Relaxed structures: amorphous Ge14Sb6Te68Se12

A learned potential made each cell by melting and quenching, and DFT then relaxed it at 0 K.

A cell of the glass, with its volume free (14 Ge, 6 Sb, 12 Se and 68 Te atoms), relaxed in r2SCAN+rVV10:
100
Lattice="15.1875 0 0 0 15.1875 0 0 0 15.1875" pbc="T T T"
Te 10.499 0.154 0
Te 9.193 4.445 0.486
Te 5.545 4.949 0.64
Te 7.019 0.723 0.768
Ge 15.021 7.636 0.845
Te 12.6 8.63 0.787
Sb 7.067 10.32 0.763
Te 3.634 12.138 0.823
Te 8.685 7.994 0.925
Te 4.268 0.97 1.321
Ge 11.677 4.496 1.261
Te 0.254 5.123 1.581
Te 1.051 1.449 1.919
Te 4.828 8.794 1.874
Ge 6.638 6.903 2.045
Te 14.417 14.391 1.982
Te 0.539 11.615 2.081
Te 12.141 2.079 2.203
Te 11.481 11.927 2.173
Te 9.679 14.006 2.294
Te 7.936 2.802 2.428
Te 1.28 8.831 2.619
Te 3.737 4.633 2.7
Te 4.106 13.936 2.933
Te 12.35 6.044 3.316
Te 7.341 11.704 3.252
Te 10.445 2.503 4.345
Te 7.37 6.083 4.427
Sb 14.19 4.057 4.486
Te 5.116 10.782 4.654
Te 1.726 1.857 4.824
Ge 5.292 4.542 4.794
Te 9.671 9.593 4.851
Te 1.077 12.326 4.882
Te 13.695 8.797 5.035
Sb 1.999 6.377 5.2
Te 12.479 12.622 5.304
Te 6.324 2.185 5.361
Te 14.632 14.533 5.435
Te 4.016 0.608 5.737
Te 10.13 13.999 5.739
Te 12.656 2.476 6.212
Ge 11.479 8.501 6.387
Se 15.146 5.414 6.502
Se 3.863 5.141 6.595
Se 2.322 8.59 6.576
Te 5.862 12.563 6.758
Te 7.873 9.399 6.981
Te 10.728 6.072 7.094
Ge 0.078 9.191 7.113
Te 3.24 12.062 7.764
Se 9.228 2.64 8.344
Te 15.101 11.535 8.296
Se 11.595 9.746 8.446
Te 9.538 13.466 8.371
Ge 9.487 10.893 8.542
Se 6.976 5.926 8.578
Ge 9.031 7.385 8.558
Se 2.393 0.712 8.8
Te 14.462 7.662 9.094
Se 5.455 2.826 9.234
Te 13.822 14.555 9.289
Te 14.851 3.096 9.364
Te 5.084 9.181 9.441
Te 11.6 2.861 9.575
Ge 7.6 3.762 9.614
Ge 3.4 13.914 9.621
Se 5.746 14.192 9.969
Te 2.04 6.656 10.091
Ge 6.065 7.101 10.577
Se 8.715 10.571 10.737
Sb 0.639 0.76 10.753
Sb 15.081 9.993 10.762
Ge 9.712 8.286 10.893
Ge 5.681 1.172 10.96
Te 0.374 4.848 11.375
Te 12.085 14.155 11.41
Se 2.127 13.155 11.503
Te 4.246 5.622 11.763
Te 12.493 10.413 11.808
Te 5.413 10.846 11.769
Te 8.109 1.192 11.886
Te 11.758 1.675 12.069
Te 8.132 3.982 12.15
Se 7.808 7.221 12.139
Te 3.669 1.742 12.482
Te 11.424 6.41 12.628
Te 3.14 9.794 12.915
Ge 12.962 8.402 13.391
Te 0.349 7.778 13.452
Te 9.387 13.364 13.504
Sb 2.962 14.446 13.75
Te 0.372 11.895 13.992
Te 4.202 7.516 14.142
Te 5.518 13.167 14.077
Te 0.245 1.779 14.242
Te 12.967 4.669 14.172
Te 13.852 13.998 14.44
Te 1.866 4.067 14.756
Te 10.142 11.062 14.905

A cell of the glass, with its volume free (14 Ge, 6 Sb, 12 Se and 68 Te atoms), relaxed in r2SCAN+rVV10:
100
Lattice="15.2549 0 0 0 15.2549 0 0 0 15.2549" pbc="T T T"
Te 2.242 1.311 0.262
Te 0.888 11.172 0.28
Te 0.632 4.713 0.5
Te 11.85 11.204 0.607
Ge 11.043 2.86 0.658
Te 6.044 3.024 0.783
Te 6.472 7.551 0.801
Se 9.528 1.018 0.865
Te 9.924 5.193 1.01
Te 7.88 11.936 1.017
Sb 14.018 13.012 1.152
Se 13.596 8.006 1.729
Se 0.66 0.191 2.039
Te 13.09 2.215 2.082
Te 2.757 3.884 2.348
Ge 0.112 6.559 2.268
Se 3.724 13.143 2.37
Te 2.377 7.962 2.541
Te 9.737 9.279 3
Te 11.454 13.473 2.998
Te 6.409 0.151 3.215
Te 0.282 11.076 3.166
Sb 2.957 0.186 3.381
Te 6.831 6.291 3.586
Ge 9.811 0.945 3.779
Te 9.495 5.147 3.76
Te 7.633 2.632 3.918
Ge 2.45 12.21 4.153
Te 11.65 2.881 4.401
Se 14.829 5.537 4.354
Ge 1.816 4.767 4.626
Te 7.513 8.805 4.56
Te 11.801 9.342 4.848
Se 8.034 12.093 4.804
Te 3.258 6.986 4.934
Ge 11.891 11.985 5.053
Te 4.193 10.537 5.19
Ge 7.069 14.216 5.392
Se 2.15 14.125 5.532
Te 15.165 8.949 5.846
Se 13.921 12.866 5.965
Te 4.89 3.136 6.167
Ge 9.833 12.694 6.26
Te 9.296 0.073 6.394
Te 2.136 3.15 6.646
Te 12.112 5.994 7.272
Ge 14.741 11.071 7.317
Te 5.295 14.082 7.288
Te 6.013 7.169 7.494
Ge 3.474 10.191 7.691
Te 13.899 4.057 7.984
Te 0.144 7.461 8.162
Se 15.13 0.233 8.336
Te 12.038 1.896 8.342
Te 2.995 7.641 8.34
Te 5.964 4.444 8.377
Te 9.05 7.825 8.532
Te 1.695 11.878 8.528
Te 9.19 11.78 8.591
Te 9.71 3.418 8.674
Te 2.344 0.469 9.128
Te 13.06 10.458 9.21
Te 7.313 14.336 9.209
Te 5.578 10.308 9.274
Te 11.782 12.911 9.449
Te 11.43 7.029 9.836
Te 6.242 1.643 10.154
Te 14.173 14.54 10.596
Te 7.523 6.853 10.669
Te 5.011 12.601 10.707
Ge 8.727 2.143 10.764
Ge 12.453 1.395 11.034
Te 10.102 15.197 11.137
Te 14.069 5.216 11.503
Te 2.115 1.499 11.622
Se 0.25 8.835 11.618
Te 1.592 5.142 11.722
Sb 2.69 7.781 11.958
Te 9.311 11.48 12.291
Te 3.306 11.146 12.428
Te 0.519 11.306 12.447
Te 4.956 5.265 12.606
Te 9.549 7.232 12.561
Te 8.728 3.649 12.925
Te 12.68 9.992 13.44
Te 2.451 14.607 13.474
Te 4.626 2.695 13.644
Se 11.746 2.769 13.627
Te 6.849 14.835 13.611
Te 6.201 9.169 13.664
Te 13.166 14.296 13.832
Te 13.394 5.879 14.13
Te 14.04 1.636 14.243
Sb 8.953 9.52 14.237
Sb 9.303 13.494 14.295
Se 3.027 8.118 14.507
Ge 7.835 1.779 14.587
Sb 14.739 8.385 14.572
Te 5.507 11.614 14.903
Ge 4.29 6.051 15.215

A cell of the glass, with its volume free (14 Ge, 6 Sb, 12 Se and 68 Te atoms), relaxed in r2SCAN+rVV10:
100
Lattice="15.2018 0 0 0 15.2018 0 0 0 15.2018" pbc="T T T"
Ge 15.104 9.783 0.288
Te 8.128 6.842 0.39
Ge 10.075 11.883 0.385
Te 10.426 3.096 0.479
Te 14.369 14.102 0.849
Ge 11.48 8.444 0.914
Te 13.659 3.051 0.97
Te 2.451 3.749 1.136
Te 7.587 11.685 1.079
Te 7.846 2.594 1.44
Te 2.034 10.866 1.397
Te 7.725 14.43 1.47
Te 5.007 4.35 2.089
Te 2.713 15.071 2.143
Te 13.66 5.47 2.328
Sb 3.658 6.892 2.331
Te 13.423 9.516 2.309
Te 11.985 1.123 2.624
Te 9.719 7.602 2.595
Te 11.383 12.227 2.677
Te 5.863 8.514 3.029
Ge 0.623 13.526 3.067
Te 1.223 2.313 3.249
Te 1.702 9.142 3.594
Te 9.595 14.268 3.563
Te 4.345 12.469 3.699
Ge 8.416 3.068 3.98
Te 11.047 3.169 4.339
Ge 4.11 9.934 4.306
Te 7.608 5.514 4.545
Te 14.701 4.274 4.601
Te 14.395 0.215 4.725
Te 3.46 5.164 4.663
Te 6.625 12.459 5.249
Te 12.068 7.496 5.338
Te 7.251 1.153 5.49
Te 4.514 1.044 5.676
Te 9.636 10.95 5.938
Se 0.553 11.225 6.152
Te 14.827 6.922 6.374
Te 12.288 10.266 6.371
Te 5.855 4.974 6.611
Se 4.305 9.395 6.63
Se 0.983 15.051 6.609
Te 10.598 5.569 6.895
Te 12.443 13.315 6.882
Te 10.119 1.335 7.346
Te 2.283 5.853 7.262
Ge 5.257 11.547 7.258
Te 1.361 3.216 7.41
Se 7.891 8.119 7.435
Ge 15.037 13.109 7.396
Te 12.753 1.861 7.822
Se 3.483 12.869 8.017
Te 3.836 2.023 8.22
Ge 8.574 10.209 8.245
Sb 1.877 10.717 8.41
Te 7.809 4.628 8.822
Te 12.314 4.57 8.8
Te 14.504 8.474 8.809
Se 6.714 11.443 9.092
Sb 9.254 14.644 9.355
Ge 7.228 7.122 9.488
Te 11.721 13.152 9.526
Se 6.249 0.856 9.575
Se 0.202 12.399 9.624
Te 4.611 7.17 9.689
Te 0.208 1.277 10.162
Se 9.844 10.154 10.243
Te 0.353 6.379 10.454
Te 11.166 6.723 10.705
Se 10.118 1.092 11.144
Te 6.403 3.224 11.239
Te 3.346 13.611 11.395
Te 2.377 2.049 11.615
Sb 8.551 8.27 11.571
Ge 5.578 14.955 11.594
Te 13.485 9.57 11.921
Te 2.475 10.041 11.932
Ge 4.42 8.287 12.014
Te 9.974 4.678 12.115
Te 13.605 3.896 12.207
Ge 0.53 8.307 12.191
Te 14.438 14.838 12.176
Te 7.515 13.36 12.277
Te 6.362 9.826 12.672
Te 1.003 4.235 13.005
Te 6.614 5.55 12.992
Sb 8.919 0.306 13.36
Te 12.768 1.533 13.478
Te 5.42 1.589 13.46
Te 14.384 11.521 13.672
Te 4.1 6.4 13.839
Te 10.961 13.542 13.758
Te 3.216 13.521 14.166
Se 10.71 9.913 14.429
Ge 10.134 5.486 14.59
Te 0.622 7.388 14.627
Se 12.234 6.642 14.721
Sb 1.325 0.319 14.832

A cell of the glass, with its volume free (14 Ge, 6 Sb, 12 Se and 68 Te atoms), relaxed in r2SCAN+rVV10:
100
Lattice="15.2196 0 0 0 15.2196 0 0 0 15.2196" pbc="T T T"
Te 6.886 13.384 0.216
Ge 9.244 14.524 0.222
Se 3.009 0.573 0.498
Te 10.998 7.113 0.524
Sb 5.673 0.99 0.619
Te 14.213 10.311 0.689
Te -0.001 13.659 0.673
Te 14.799 5.075 0.775
Te 1.532 8.798 1.076
Te 8.794 1.697 1.281
Te 5.132 4.017 1.335
Te 7.571 10.542 1.363
Te 10.649 12.864 1.811
Te 3.987 12.139 1.923
Te 4.82 7.884 1.978
Te 13.111 1.581 2.093
Te 7.608 4.584 2.382
Te 7.62 7.869 2.476
Te 10.927 8.716 2.802
Sb 2.993 14.668 2.813
Se 11.076 4.705 2.9
Te 1.255 3.094 2.989
Te 12.891 14.282 3.149
Ge 6.162 11.603 3.268
Te 5.536 0.584 3.444
Te 13.5 10.479 3.412
Te 0.653 11.984 3.8
Sb 3.884 3.858 3.9
Te 14.429 6.899 4.166
Te 3.938 6.689 4.319
Te 1.851 9.61 4.548
Te 7.457 13.501 4.523
Te 9.685 1.117 4.676
Te 11.923 2.909 4.687
Sb 11.575 6.61 4.697
Te 9.518 11.615 5.002
Te 15.013 4.289 5.052
Se 5.863 10.012 5.059
Te 8.243 7.219 5.604
Ge 3.774 10.798 5.873
Te 14.889 14.618 5.927
Se 6.926 3.157 5.963
Te 3.488 13.388 5.995
Ge 9.183 9.567 6.541
Te 13.058 12.588 6.572
Te 11.748 9.202 6.878
Te 13.682 1.58 7.023
Te 3.31 1.859 7.074
Te 9.521 0.254 7.265
Te 0.11 7.336 7.515
Ge 5.3 3.38 7.683
Ge 8.237 2.453 7.829
Te 10.304 4.015 7.893
Te 13.284 5.505 7.934
Te 4.563 5.852 7.88
Te 8.956 6.405 8.311
Te 3.576 10.249 8.43
Ge 3.864 12.84 8.519
Te 1.301 3.096 8.725
Te 14.471 11.527 8.663
Te 7.849 9.689 8.814
Ge 11.568 7.44 8.945
Te 6.257 13.662 9.119
Se 10.567 12.716 9.309
Se 6.644 2.774 9.584
Ge 2.752 5.121 9.562
Te 13.822 0.101 9.778
Se 2.233 13.805 9.947
Te 1.285 7.224 10.076
Ge 12.546 11.946 10.412
Ge 9.412 10.988 10.499
Sb 3.682 0.601 10.782
Te 14.722 4.37 11.01
Te 12.924 2.222 11.282
Te 5.579 8.575 11.357
Te 10.347 4.965 11.487
Se 3.744 4.401 11.612
Te 11.538 9.801 11.577
Ge 5.916 12.75 11.552
Te 4.081 10.847 11.799
Te 8.768 7.218 11.999
Te 13.608 13.572 12.121
Te 8.852 0.722 12.247
Ge 1.635 3.536 12.448
Se 1.777 1.151 12.533
Te 8.108 11.828 12.618
Te 0.217 10.962 12.763
Se 4.905 14.548 12.757
Se 6.821 3.784 13.378
Se 10.682 14.706 13.504
Te 1.511 8.49 13.576
Te 1.852 12.919 13.922
Ge 8.794 2.635 14.002
Te 10.946 4.109 14.038
Te 5.236 7.562 13.994
Sb 7.637 6.106 14.375
Te 13.422 7.056 14.427
Te 1.914 5.006 14.614
Te 14.225 0.75 14.741
Te 11.539 11.436 14.839

A cell of the glass, with its volume free (14 Ge, 6 Sb, 12 Se and 68 Te atoms), relaxed in r2SCAN+rVV10:
100
Lattice="15.1552 0 0 0 15.1552 0 0 0 15.1552" pbc="T T T"
Te 8.638 5.449 0.014
Te 14.289 12.174 0.165
Te 4.467 2.785 0.262
Sb 5.31 5.453 0.311
Te 2.64 6.884 0.331
Te 13.736 5.72 0.368
Se 7.67 0.977 0.568
Te 11.354 8.83 0.581
Te 5.436 9.469 0.64
Te 8.522 12.078 0.806
Te 14.326 3.306 1.514
Te 8.551 7.731 1.683
Te 1.916 11.458 1.999
Ge 7.677 14.215 2.013
Ge 13.13 7.537 2.312
Sb 8.184 3.527 2.366
Sb 11.573 11.096 2.418
Te 10.899 2.839 2.7
Te 1.066 0.336 2.791
Te 4.939 2.056 2.968
Te 1.494 3.751 3.117
Te 1.38 6.493 3.112
Te 5.232 14.472 3.087
Te 5.207 5.912 3.178
Te 13.559 14.769 3.215
Te 3.24 9.738 3.648
Te 13.892 10.025 3.586
Te 9.734 14.112 3.589
Te 7.941 6.043 3.888
Te 11.677 6.178 4.064
Te 5.587 11.14 4.102
Te 9.547 10.068 4.15
Ge 9.876 1.341 4.601
Te 13.777 12.673 4.979
Te 7.755 2.562 5.36
Ge 10.983 8.285 5.388
Te 2.227 12.694 5.822
Te 0.429 7.009 5.931
Te 2.197 0.308 6.095
Se 4.623 7.849 6.11
Te 14.506 3.143 6.251
Te 3.736 4.07 6.28
Se 11.118 0.722 6.556
Se 12.678 9.253 6.728
Te 4.808 12.044 6.655
Ge 2.781 6.434 6.784
Te 8.257 12.699 6.799
Se 9.556 7.294 7.006
Te 14.729 0.54 7.133
Te 10.797 12.447 7.824
Sb 9.356 1.641 8.237
Te 6.758 5.074 8.349
Ge 5.434 7.33 8.286
Te 4.694 1.015 8.372
Te 2.648 2.947 8.624
Ge 13.836 4.118 8.578
Te 14.261 12.225 8.602
Sb 11.392 8.102 8.672
Te 7.498 14.595 8.651
Se 11.449 4.206 8.878
Te 14.576 6.603 8.96
Se 6.594 9.224 9.054
Te 2.198 9.482 9.153
Te 3.098 6.71 9.433
Te 1.879 12.605 9.446
Te 9.896 10.515 9.612
Te 11.061 0.462 10.252
Te 14.088 10.041 10.322
Te 6.316 2.194 10.362
Te 8.499 5.965 10.379
Se 14.445 2.801 10.46
Ge 12.063 2.791 10.728
Te 4.693 12.283 10.75
Ge 7.199 8.103 11.116
Ge 3.638 10.014 11.295
Ge 11.763 10.289 11.511
Te 13.886 6.785 11.739
Se 13.958 14.4 11.676
Te 2.606 1.664 11.919
Te 1.289 13.87 11.993
Te 4.848 7.827 12.199
Te 11.217 7.764 12.191
Te 3.978 4.241 12.279
Te 5.803 0.322 12.378
Te 8.114 13.953 12.366
Se 8.571 9.208 12.641
Te 8.863 2.881 12.849
Te 11.387 3.924 12.985
Se 10.963 11.97 13.03
Te 1.704 5.534 13.237
Te 1.888 10.174 13.204
Ge 12.79 13.417 13.556
Sb 6.582 11.465 13.941
Ge 9.28 0.511 13.993
Te 0.79 2.381 14.063
Te 13.806 9.606 14.433
Se 4.633 13.077 14.685
Te 11.642 0.117 15.014
Ge 3.482 11.024 15.114
Te 0.99 14.949 15.142

A cell of the glass, with its volume free (14 Ge, 6 Sb, 12 Se and 68 Te atoms), relaxed in r2SCAN+rVV10:
100
Lattice="15.1834 0 0 0 15.1834 0 0 0 15.1834" pbc="T T T"
Te 13.397 14.124 0.048
Te 2.984 4.152 0.341
Te 12.073 9.096 0.253
Te 11.262 0.932 0.4
Te 7.368 9.154 0.728
Sb 9.017 5.783 0.958
Te 9.021 2.924 1.246
Te 9.77 12.379 1.237
Se 4.108 0.562 1.533
Te 0.016 2.865 1.46
Te 3.116 8.235 1.454
Ge 5.553 13.806 1.512
Te 12.438 12.097 1.785
Te 3.956 11.825 1.979
Sb 12.924 5.591 2.097
Te 6.39 5.421 2.22
Ge 10.141 9.099 2.29
Te 12.737 1.781 2.658
Te 14.345 7.973 2.672
Se 0.81 14.781 2.918
Te 7.438 14.698 3.048
Te 1.507 6.58 3.068
Te 10.477 6.508 3.324
Te 6.995 8.405 3.493
Ge 2.234 12.992 3.562
Te 5.156 1.032 3.924
Te 9.206 2.592 4.017
Te 0.553 11.075 4.105
Te 7.357 11.088 4.308
Te 11.744 10.064 4.445
Te 2.554 2.775 4.475
Te 11.237 14.592 4.556
Te 7.105 4.353 4.725
Ge 0.999 0.6 5.173
Se 3.999 9.756 5.294
Te 14.146 2.474 5.433
Ge 9.566 10.923 5.648
Te 3.649 13.953 5.601
Te 4.298 6.255 5.741
Se 13.356 6.02 5.946
Ge 1.89 10.303 6.162
Ge 12.846 0.4 6.372
Te 9.933 13.293 6.706
Te 6.813 7.589 6.768
Te 12.393 8.247 6.94
Se 0.721 8.36 6.855
Sb 3.688 3.436 7.012
Te 14.857 13.993 7.011
Se 9.92 5.315 7.081
Te 8.847 1.614 7.212
Ge 5.119 9.517 7.397
Te 6.177 0.734 7.63
Ge 2.566 7.014 7.586
Te 9.256 9.236 7.764
Te 2.39 12.317 7.789
Sb 12.326 4.7 7.954
Te 1.478 4.781 8.239
Te 13.329 11.603 8.31
Te 5.801 11.845 8.327
Te 2.969 0.789 8.351
Ge 8.825 3.867 8.565
Te 11.805 0.903 8.757
Se 6.578 4.543 8.881
Te 3.784 8.46 9.374
Ge 7.916 10.855 9.392
Te 14.441 1.197 9.599
Te 12.234 7.024 9.6
Ge 6.065 2.349 9.763
Sb 0.426 10.929 10.022
Te 9.547 12.758 10.113
Te 11.578 10.859 10.516
Te 3.638 2.192 10.633
Te 14.123 3.635 10.878
Te 15.091 7.069 10.859
Se 6.127 14.106 10.948
Te 9.789 3.609 10.967
Te 8.032 1.049 11.254
Se 0.551 13.169 11.362
Te 7.204 9.612 11.553
Te 14.222 9.41 12.08
Te 2.486 6.743 12.207
Te 5.614 4.44 12.418
Se 3.862 11.362 12.626
Te 8.031 5.647 12.938
Te 12.474 12.769 12.868
Ge 5.027 13.445 12.922
Te 9.63 9.591 12.983
Te 12.596 2.698 13.071
Te 1.481 4.307 13.214
Ge 1.893 12.572 13.285
Sb 9.703 12.428 13.528
Se 7.865 1.435 13.664
Te 3.018 14.913 13.792
Te 14.966 1.691 14.182
Te 5.223 2.628 14.526
Te 5.996 7.189 14.512
Te 1.561 8.816 14.455
Te 12.079 6.369 14.664
Se 6.649 13.242 14.662
Te 0.512 11.444 15.171
